Relaxed surfaces of MgAlWNbN4 (Pmma)

Miller indices refer to the conventional cell with roughly a = 10.4 Å, b = 2.9 Å, c = 5.1 Å. A slab's termination, or an adsorbate's site, needn't be the most stable one. Unless it was free, the lattice is the bulk crystal's, which may come from another functional.

A (001) slab (6 Al, 6 Mg, 24 N, 6 Nb and 6 W atoms), relaxed in r2SCAN with the first 26 atoms held:
48
Lattice="2.9169 0 0 0 10.3188 0 0 0 30.8859" pbc="T T F"
Al 1.458 0 11.633
Al 1.458 5.159 11.633
N 0 1.191 12.411
N 0 3.968 12.411
W 0 7.739 12.467
N 1.458 6.409 13.237
N 1.458 9.069 13.237
Nb 1.458 2.58 13.343
Mg 0 0 14.171
Mg 0 5.159 14.171
Nb 1.458 7.739 14.999
N 1.458 1.25 15.105
N 1.458 3.909 15.105
W 0 2.58 15.875
N 0 6.35 15.931
N 0 9.128 15.931
Al 1.458 0 16.709
Al 1.458 5.159 16.709
N 0 1.191 17.488
N 0 3.968 17.488
W 0 7.739 17.543
N 1.458 6.409 18.313
N 1.458 9.069 18.313
Nb 1.458 2.58 18.419
Mg 0 0 19.248
Mg 0 5.159 19.248
W 0 7.739 7.53
N 1.458 6.421 8.171
N 1.458 9.058 8.171
Mg 0 0.035 9.073
Mg 0 5.124 9.073
Nb 1.458 7.739 9.954
N 1.458 1.248 10.055
N 1.458 3.911 10.055
W 0 2.58 10.777
N 0 6.357 10.864
N 0 9.121 10.864
N 1.458 1.268 20.146
N 1.458 3.891 20.146
Nb 1.458 7.739 20.175
W 0 2.58 20.934
N 0 6.314 21.028
N 0 9.165 21.028
Al 1.458 0.038 21.67
Al 1.458 5.122 21.67
N 0 1.161 22.561
N 0 3.999 22.561
Nb 1.458 2.58 23.354

A (011) slab (10 Al, 10 Mg, 40 N, 10 Nb and 10 W atoms), relaxed in r2SCAN:
80
Lattice="5.855 0 0 0 10.3188 0 0 0 28.2568" pbc="T T F"
Nb 4.402 7.739 7.523
W 1.504 7.739 7.568
N 2.858 6.369 8.238
N 2.858 9.109 8.238
N 0.107 6.387 8.28
N 0.107 9.091 8.28
Mg 4.399 0.029 9.022
Mg 4.399 5.13 9.022
Al 1.486 5.211 9.208
Al 1.486 10.267 9.208
N 0.086 1.173 9.936
N 2.841 1.226 9.852
N 2.841 3.933 9.852
N 0.086 3.986 9.936
W 0.022 7.739 9.963
Nb 2.968 7.739 9.989
Nb 4.392 2.58 10.638
W 1.48 2.58 10.678
N 1.421 6.37 10.79
N 4.488 6.415 10.833
N 1.421 9.108 10.79
N 4.488 9.063 10.833
Al 0.01 0.017 11.591
Mg 2.958 0.007 11.604
Al 0.01 5.142 11.591
Mg 2.958 5.152 11.604
N 4.474 1.209 12.43
N 1.417 1.271 12.368
N 1.417 3.888 12.368
N 4.474 3.951 12.43
Nb 1.502 7.739 12.502
W 4.427 7.739 12.487
W 0.016 2.58 13.237
Nb 2.945 2.58 13.23
N 5.819 6.345 13.283
N 5.819 9.133 13.283
N 3.034 6.408 13.361
N 3.034 9.07 13.361
Mg 1.496 0 14.128
Al 4.423 0 14.128
Mg 1.496 5.159 14.128
Al 4.423 5.159 14.128
N 5.812 1.249 14.896
N 5.812 3.911 14.896
N 3.027 1.186 14.974
N 3.027 3.973 14.974
Nb 0.046 7.739 15.027
W 2.975 7.739 15.02
Nb 1.489 2.58 15.755
W 4.419 2.58 15.77
N 4.372 6.368 15.827
N 4.372 9.11 15.827
N 1.574 6.43 15.889
N 1.574 9.048 15.889
Mg 0.033 5.167 16.653
Al 2.982 5.177 16.666
Mg 0.033 10.312 16.653
Al 2.982 10.302 16.666
N 4.358 1.256 17.424
N 4.358 3.904 17.424
N 1.57 1.211 17.467
N 1.57 3.949 17.467
W 1.511 7.739 17.579
Nb 4.454 7.739 17.619
Nb 0.023 2.58 18.268
W 2.969 2.58 18.294
N 2.905 6.332 18.321
N 2.905 9.146 18.321
N 0.15 6.386 18.405
N 0.15 9.092 18.405
Al 1.505 0.052 19.049
Al 1.505 5.108 19.049
Mg 4.447 5.188 19.235
Mg 4.447 10.29 19.235
N 0.134 1.21 20.019
N 2.884 1.228 19.976
N 0.134 3.95 20.019
N 2.884 3.932 19.976
W 1.487 2.58 20.689
Nb 4.444 2.58 20.734

A (100) slab (4 Al, 4 Mg, 16 N, 4 Nb and 4 W atoms), relaxed in r2SCAN:
32
Lattice="5.0767 0 0 0 5.8337 0 0 0 25.0988" pbc="T T F"
Mg 0.018 0.104 7.529
Al 2.574 4.307 7.727
N 0.929 4.409 8.641
N 3.382 5.765 8.649
N 0.868 1.438 8.749
N 3.348 2.951 8.703
Nb 4.213 1.475 9.936
W 1.68 2.889 9.941
W 1.722 0.027 9.963
Nb 4.274 4.353 9.993
N 0.926 1.454 11.294
N 0.948 4.373 11.298
N 3.323 0.002 11.358
N 3.303 2.914 11.358
Al 2.53 4.375 12.539
Mg 5.075 5.831 12.544
Al 2.546 1.458 12.56
Mg 0.001 2.914 12.554
N 1.754 2.918 13.74
N 1.774 5.831 13.741
N 4.128 1.456 13.801
N 4.151 4.371 13.805
Nb 0.802 1.436 15.106
W 3.355 2.944 15.136
Nb 0.864 4.392 15.163
W 3.397 5.806 15.158
N 4.208 4.355 16.349
N 1.729 0.034 16.396
N 1.695 2.848 16.45
N 4.147 1.492 16.458
Al 2.502 1.39 17.371
Mg 5.059 3.021 17.57

A (101) slab (6 Al, 6 Mg, 24 N, 6 Nb and 6 W atoms), relaxed in r2SCAN with the first 16 atoms held:
48
Lattice="2.9169 0 0 0 11.5 0 0 0 27.7879" pbc="T T F"
N 0 10.957 11.945
N 1.458 8.402 12.282
W 0 1.415 12.779
N 1.458 2.948 12.883
Mg 0 4.482 13.169
Al 1.458 10.232 13.169
N 1.458 6.016 13.456
W 0 7.549 13.56
N 1.458 0.562 14.057
N 0 9.507 14.394
Nb 1.458 2.533 15.051
N 0 4.19 15.274
Al 1.458 5.603 15.447
Mg 0 11.353 15.447
N 0 7.015 15.62
Nb 1.458 8.672 15.843
N 0 8.885 7.54
N 1.458 6.048 7.809
Al 1.458 7.88 8.239
N 1.458 0.551 8.251
W 0 10.578 8.352
Mg 0 2.204 8.491
N 1.458 3.707 8.884
W 0 5.286 8.909
N 1.458 9.899 9.631
N 0 7.184 9.837
Nb 1.458 0.321 10.534
N 0 1.928 10.721
Al 1.458 3.366 10.817
Mg 0 9.038 10.867
N 0 4.774 11.035
Nb 1.458 6.407 11.254
N 0 1.696 16.515
N 1.458 10.645 16.844
W 0 3.647 17.35
N 1.458 5.188 17.466
Al 1.458 0.995 17.748
Mg 0 6.73 17.71
N 1.458 8.261 17.986
W 0 9.786 18.114
N 1.458 2.813 18.643
N 0 0.252 18.964
Nb 1.458 4.845 19.55
N 0 6.473 19.873
Al 1.458 7.825 19.908
Mg 0 2.231 20.151
N 0 9.231 20.223
Nb 1.458 10.842 20.329
